Relaxed structures: Fm-3m Ag(100) on I41/amd Mo2N(001)

2 cells of Ag(100) on 1 of Mo2N(001), with [010] along [100]; the film is strained by +4.2% and +4.2% in the plane and −6.0% along its normal. The learned potential PET-MAD placed the film on the substrate, for up to three pairs of terminations. DFT then relaxed up to 6 Å on each side of the interface, with the rest of the substrate held and the rest of the film rigid, and the same atoms of each slab alone.

The interface (Ag12Mo12N6), relaxed in r2SCAN+rVV10:
30
Lattice="4.2552 0 0 0 4.2552 0 0 0 35.84" pbc="T T F"
N 4.229 2.052 6.991
Mo 2.103 2.256 7.287
Mo 4.241 4.224 7.334
Mo 2.103 0.007 9.043
Mo 4.226 2.08 9.161
N 2.089 2.107 9.283
Mo 4.222 0.022 11.088
N 2.078 0.001 11.169
Mo 2.145 2.131 11.353
Mo 4.251 2.124 12.993
N 0.004 4.252 13.179
Mo 2.134 4.253 13.252
Mo 2.125 2.127 15.11
N 4.252 2.125 15.061
Mo 0.019 4.252 15.306
Mo 0.018 2.126 17.105
Mo 2.136 4.252 17.063
N 2.145 2.124 17.155
Ag 0.018 4.252 19.194
Ag 2.149 2.124 19.474
Ag 0.02 2.124 21.263
Ag 2.146 4.252 21.256
Ag 2.147 2.124 23.148
Ag 0.019 4.252 23.164
Ag 0.019 2.124 25.07
Ag 2.147 4.252 25.07
Ag 2.144 2.123 26.999
Ag 0.016 4.251 26.999
Ag 0.015 2.124 28.874
Ag 2.142 4.252 28.874

The strained slab of Fm-3m Ag(100) alone (Ag12), relaxed in r2SCAN+rVV10:
12
Lattice="4.2552 0 0 0 4.2552 0 0 0 23.04" pbc="T T F"
Ag 2.144 2.125 6.771
Ag 0.016 4.253 6.771
Ag 0.017 2.125 8.643
Ag 2.144 4.253 8.643
Ag 2.145 2.125 10.535
Ag 0.017 4.253 10.535
Ag 0.018 2.125 12.474
Ag 2.146 4.252 12.474
Ag 2.143 2.124 14.403
Ag 0.015 4.251 14.403
Ag 0.013 2.125 16.278
Ag 2.141 4.253 16.278
